Relaxed structures from a DFT study of one Ta atom on free-standing monolayer 1H-WSe2 with two neighbouring Se vacancies in the upper face

They can include metastable forms and reference structures, such as a clean host or a free molecule. Learned potentials proposed many of the starting structures, and made any amorphous part.

A slab (Se52TaW27, net moment 3 μB), relaxed in r2SCAN+rVV10:
80
Lattice="14.8463 8.5715 0 -14.8463 8.5715 0 0 0 17" pbc="T T F"
Se -0.827 1.468 6.63
Se 0.891 15.649 6.623
Se -2.526 15.673 6.802
Se -2.472 4.326 6.908
Se 0.833 4.362 6.856
Se -10.709 7.139 6.938
Se -12.324 9.916 6.871
Se 10.734 9.986 6.932
Se -0.805 12.839 6.896
Se 2.523 12.803 6.88
Se 4.14 4.237 7.024
Se -5.76 4.278 6.994
Se -7.424 7.15 7.022
Se 2.507 7.136 6.995
Se 5.798 7.11 7.042
Se 9.082 7.123 7.013
Se -4.132 7.163 7.007
Se -0.822 7.193 6.957
Se -9.09 10.005 7.048
Se -5.784 10.008 7.05
Se -2.481 10.017 6.997
Se 0.844 9.995 6.968
Se 4.166 9.968 7
Se 7.462 9.976 7.018
Se 5.821 12.829 6.978
Se -4.108 12.855 7.012
Se -7.418 12.837 7.053
W -0.703 16.708 8.247
W 0.776 2.331 8.39
W 0.901 13.886 8.441
W -2.34 2.336 8.508
W -12.545 7.974 8.482
W -4.101 5.227 8.635
W -0.821 5.249 8.566
W 2.461 5.2 8.629
W 0.839 8.096 8.639
W 10.813 8.1 8.591
W -0.795 10.975 8.623
W 2.493 10.956 8.622
W 4.121 13.793 8.584
W -2.382 13.876 8.576
W -7.41 5.228 8.666
W 5.772 5.207 8.712
W -9.109 8.084 8.671
W -5.775 8.092 8.696
W -2.461 8.11 8.657
W 4.14 8.079 8.683
W 7.46 8.082 8.694
W -10.816 10.894 8.667
W -7.437 10.943 8.724
W 5.804 10.941 8.667
W 9.137 10.943 8.654
W -4.102 10.965 8.689
W -5.743 13.808 8.691
Ta -0.603 1.11 10.221
Se -2.397 4.214 10.232
Se 0.755 4.156 10.195
Se -10.885 7.122 10.231
Se 2.435 12.938 10.227
Se -0.694 12.985 10.205
Se -2.178 15.878 10.192
Se 4.061 4.231 10.334
Se -5.734 4.275 10.319
Se -7.453 7.129 10.343
Se -4.094 7.123 10.326
Se -0.806 7.118 10.286
Se 2.461 7.104 10.313
Se 9.179 7.165 10.318
Se -12.718 9.766 10.281
Se -2.424 10.028 10.325
Se 0.844 10.017 10.295
Se 4.127 10.013 10.322
Se 7.48 10.005 10.335
Se 10.902 9.984 10.269
Se -4.011 12.919 10.305
Se 5.753 12.866 10.304
Se 5.79 7.133 10.359
Se -9.152 9.971 10.351
Se -5.756 10 10.366
Se -7.402 12.857 10.377

A slab (Se52TaW27, net moment 1 μB), relaxed in r2SCAN+rVV10:
80
Lattice="14.8463 8.5715 0 -14.8463 8.5715 0 0 0 17" pbc="T T F"
Ta 12.032 8.906 5.79
Se -0.87 1.431 7.482
Se 0.824 15.665 7.524
Se 2.458 1.418 7.746
Se -2.49 4.316 7.749
Se 2.487 12.826 7.749
Se -5.782 4.307 7.826
Se 0.85 4.284 7.762
Se 2.498 7.133 7.849
Se -10.717 7.161 7.759
Se -4.132 7.167 7.849
Se -0.817 7.172 7.814
Se 12.456 7.203 7.77
Se -2.475 10.014 7.847
Se 0.838 9.992 7.828
Se 4.141 9.981 7.848
Se 7.428 9.988 7.845
Se 10.751 10.025 7.813
Se -0.798 12.836 7.767
Se 5.794 12.85 7.818
Se 4.137 4.26 7.875
Se 5.798 7.127 7.889
Se -7.427 7.169 7.85
Se 9.112 7.151 7.857
Se -9.091 10.021 7.875
Se -5.78 10.022 7.884
Se -7.408 12.863 7.898
Se -4.103 12.872 7.852
W -0.59 16.801 9.225
W 0.654 2.287 9.318
W -2.325 2.389 9.342
W -12.532 7.996 9.317
W 0.87 13.907 9.329
W -0.82 5.22 9.424
W 4.102 13.825 9.427
W -2.38 13.851 9.447
W 4.046 2.336 9.509
W -4.111 5.23 9.479
W 2.464 5.208 9.496
W -7.426 5.251 9.497
W -9.112 8.099 9.498
W -5.777 8.103 9.53
W -2.462 8.103 9.504
W 0.836 8.091 9.497
W 4.132 8.091 9.531
W 7.469 8.103 9.533
W 10.817 8.133 9.479
W -4.102 10.978 9.528
W -0.797 10.971 9.484
W 2.479 10.967 9.481
W 5.785 10.955 9.505
W 9.083 10.975 9.485
W -5.726 13.834 9.538
W 5.774 5.223 9.555
W -7.436 10.955 9.554
Se 2.153 1.248 11.05
Se -2.136 15.888 11.012
Se 0.754 4.138 11.066
Se -2.402 4.209 11.092
Se -0.812 7.101 11.138
Se -10.889 7.153 11.073
Se 10.886 10.05 11.083
Se 5.738 12.888 11.138
Se -0.715 12.972 11.086
Se 2.431 12.957 11.086
Se 4.073 4.234 11.188
Se -5.76 4.292 11.157
Se -7.46 7.147 11.174
Se -4.104 7.126 11.168
Se 2.462 7.112 11.174
Se 5.796 7.15 11.199
Se 9.183 7.188 11.179
Se -9.145 9.98 11.187
Se -5.759 10.012 11.2
Se -2.436 10.022 11.172
Se 0.839 10.013 11.156
Se 4.121 10.025 11.171
Se 7.462 10.024 11.177
Se -7.395 12.87 11.21
Se -4.017 12.924 11.164

A slab (Se52TaW27, net moment 3 μB), relaxed in r2SCAN+rVV10:
80
Lattice="14.8463 8.5715 0 -14.8463 8.5715 0 0 0 17" pbc="T T F"
Ta 1.039 0.605 5.765
Se -0.882 1.421 7.51
Se 0.789 15.672 7.509
Se 12.403 7.163 7.746
Se 2.412 1.395 7.843
Se -2.518 4.317 7.78
Se 0.821 4.271 7.794
Se -10.739 7.15 7.794
Se -0.838 7.166 7.848
Se 10.709 10.029 7.804
Se -0.808 12.835 7.804
Se 2.478 12.807 7.78
Se 5.785 12.837 7.848
Se -5.794 4.294 7.86
Se 4.122 4.264 7.899
Se 7.424 4.288 7.923
Se 2.478 7.119 7.886
Se 5.782 7.123 7.914
Se 9.092 7.149 7.881
Se -7.443 7.161 7.885
Se -4.149 7.169 7.878
Se -9.094 10.013 7.899
Se -5.789 10.02 7.914
Se -2.489 10.013 7.88
Se 0.82 9.981 7.86
Se 4.132 9.968 7.878
Se 7.425 9.984 7.88
Se -4.111 12.874 7.881
W 14.183 8.19 9.225
W 0.589 2.302 9.37
W -2.363 2.378 9.36
W -12.559 7.933 9.37
W 0.877 13.911 9.36
W 4.06 2.346 9.541
W -7.441 5.24 9.53
W -4.131 5.236 9.511
W -0.843 5.213 9.458
W 2.442 5.189 9.529
W -9.134 8.095 9.529
W -2.481 8.102 9.537
W 0.816 8.082 9.531
W 10.814 8.141 9.469
W 5.774 10.946 9.537
W -0.81 10.966 9.517
W 2.467 10.95 9.511
W 9.09 10.962 9.517
W 4.092 13.81 9.458
W -2.391 13.869 9.469
W 5.758 5.22 9.581
W 9.104 5.259 9.561
W -5.792 8.102 9.561
W 4.119 8.079 9.561
W 7.45 8.095 9.56
W -7.448 10.951 9.581
W -4.113 10.979 9.56
Se 12.679 7.322 11.035
Se 2.147 1.241 11.065
Se 0.725 4.14 11.117
Se -2.431 4.196 11.113
Se -10.9 7.133 11.116
Se 10.881 10.034 11.108
Se 2.417 12.943 11.113
Se -0.718 12.981 11.108
Se 4.061 4.23 11.22
Se -5.771 4.286 11.188
Se 7.438 4.296 11.235
Se -7.477 7.143 11.203
Se -4.122 7.127 11.203
Se -0.834 7.096 11.171
Se 2.445 7.099 11.203
Se 5.783 7.141 11.23
Se 9.18 7.191 11.188
Se -9.155 9.977 11.22
Se -5.772 10.012 11.23
Se -2.451 10.022 11.205
Se 0.824 10.005 11.188
Se 4.109 10.013 11.203
Se 7.452 10.012 11.205
Se -4.031 12.929 11.188
Se 5.726 12.876 11.171

A slab (Se52TaW27, net moment 3 μB), relaxed in r2SCAN+rVV10:
80
Lattice="14.8463 8.5715 0 -14.8463 8.5715 0 0 0 17" pbc="T T F"
Se -0.843 1.491 6.617
Se 0.933 15.602 6.601
Se -2.606 15.631 6.766
Se 0.818 4.366 6.886
Se -12.36 9.907 6.919
Se -0.815 12.811 6.909
Se 2.51 12.78 6.906
Se 4.122 4.221 7.046
Se -5.769 4.269 7.032
Se -2.485 4.293 6.974
Se -10.694 7.121 6.951
Se -4.144 7.143 7.049
Se 2.489 7.134 7.02
Se 9.043 7.104 7.025
Se -0.842 7.178 6.992
Se -2.499 9.995 7.028
Se 0.827 9.978 6.996
Se 4.151 9.956 7.023
Se 7.443 9.964 7.043
Se 10.726 9.989 6.974
Se -4.133 12.825 7.03
Se 5.811 12.815 7.008
Se -7.431 7.134 7.058
Se 5.775 7.094 7.063
Se -9.11 9.99 7.079
Se -5.802 9.986 7.079
Se -7.438 12.816 7.075
Ta -0.745 16.629 8.191
W 0.737 2.345 8.434
W -12.516 7.92 8.496
W 0.875 13.867 8.456
W -2.332 2.289 8.57
W -0.826 5.241 8.609
W 10.77 8.081 8.603
W 2.48 10.937 8.65
W -0.812 10.961 8.649
W 4.109 13.785 8.609
W -2.397 13.853 8.58
W -7.423 5.213 8.702
W -4.114 5.212 8.682
W 2.453 5.201 8.653
W 5.753 5.19 8.733
W -9.121 8.066 8.703
W -5.788 8.077 8.734
W -2.476 8.095 8.695
W 0.822 8.085 8.669
W 4.124 8.07 8.707
W 7.435 8.065 8.715
W -10.837 10.881 8.693
W -4.123 10.945 8.717
W 5.786 10.925 8.694
W 9.115 10.929 8.684
W -5.764 13.793 8.708
W -7.454 10.927 8.751
W -0.553 1.009 10.149
Se 0.764 4.172 10.227
Se 12.622 7.292 10.218
Se 2.415 12.926 10.243
Se -0.716 12.98 10.223
Se -2.404 4.192 10.273
Se -10.887 7.098 10.271
Se -0.819 7.111 10.327
Se 2.45 7.099 10.341
Se 9.151 7.145 10.338
Se -12.746 9.724 10.302
Se 0.828 10.007 10.324
Se 10.866 9.956 10.292
Se 5.734 12.849 10.332
Se -4.025 12.91 10.32
Se 4.045 4.218 10.36
Se -5.751 4.255 10.358
Se -7.467 7.114 10.378
Se -4.108 7.11 10.369
Se 5.771 7.115 10.382
Se -9.173 9.959 10.378
Se -5.774 9.989 10.399
Se -2.441 10.019 10.356
Se 4.112 9.999 10.351
Se 7.458 9.985 10.362
Se -7.419 12.843 10.398

A slab (Se52TaW27, net moment 3 μB), relaxed in r2SCAN+rVV10:
80
Lattice="14.8463 8.5715 0 -14.8463 8.5715 0 0 0 17" pbc="T T F"
Ta 13.954 8.114 5.882
Se -0.875 1.616 7.276
Se 0.859 15.678 7.433
Se 12.29 7.113 7.533
Se -12.344 9.992 7.62
Se 10.663 10.037 7.628
Se -5.8 4.306 7.738
Se -2.524 4.319 7.661
Se 0.853 4.267 7.686
Se 9.051 7.149 7.749
Se -10.698 7.16 7.668
Se -0.829 7.152 7.737
Se -0.794 12.842 7.678
Se 2.465 12.83 7.686
Se 5.777 12.85 7.738
Se 4.132 4.273 7.779
Se 7.42 4.29 7.798
Se 2.477 7.132 7.772
Se 5.764 7.131 7.799
Se -7.426 7.165 7.77
Se -4.139 7.171 7.765
Se -9.075 10.021 7.78
Se -5.781 10.017 7.799
Se -2.48 10.008 7.77
Se 0.82 9.986 7.759
Se 4.118 9.984 7.773
Se 7.401 9.995 7.76
Se -4.12 12.856 7.76
W 14.1 8.271 9.012
W 0.727 2.18 9.187
W -2.428 2.302 9.193
W -12.49 8.034 9.216
W -0.836 5.189 9.335
W 10.791 8.166 9.314
W 4.092 13.833 9.349
W -2.385 13.874 9.33
W 0.839 13.938 9.256
W 4.06 2.344 9.41
W -7.44 5.247 9.417
W -4.135 5.234 9.391
W 2.461 5.202 9.412
W 9.099 5.262 9.429
W -9.108 8.103 9.412
W -2.47 8.094 9.427
W 0.817 8.08 9.424
W 7.432 8.104 9.438
W -4.109 10.973 9.445
W -0.813 10.979 9.406
W 2.459 10.967 9.41
W 5.764 10.96 9.427
W 9.083 10.962 9.386
W 5.764 5.225 9.464
W -5.781 8.103 9.451
W 4.11 8.089 9.454
W -7.435 10.961 9.464
Se 0.75 4.072 10.943
Se 12.677 7.358 10.857
Se -2.434 4.149 10.958
Se -10.885 7.163 10.989
Se 9.179 7.2 11.048
Se -12.634 9.822 10.966
Se 10.86 10.014 10.984
Se -0.74 13.001 10.997
Se 2.41 12.971 11.001
Se 4.07 4.234 11.099
Se -5.769 4.282 11.068
Se 7.447 4.306 11.118
Se -7.465 7.147 11.093
Se -4.112 7.119 11.09
Se -0.827 7.067 11.057
Se 2.444 7.1 11.099
Se 5.779 7.147 11.116
Se -9.139 9.988 11.096
Se -5.764 10.015 11.118
Se -2.447 10.02 11.093
Se 0.817 10.012 11.08
Se 4.103 10.024 11.097
Se 7.448 10.021 11.084
Se -4.027 12.942 11.054
Se 5.723 12.891 11.061
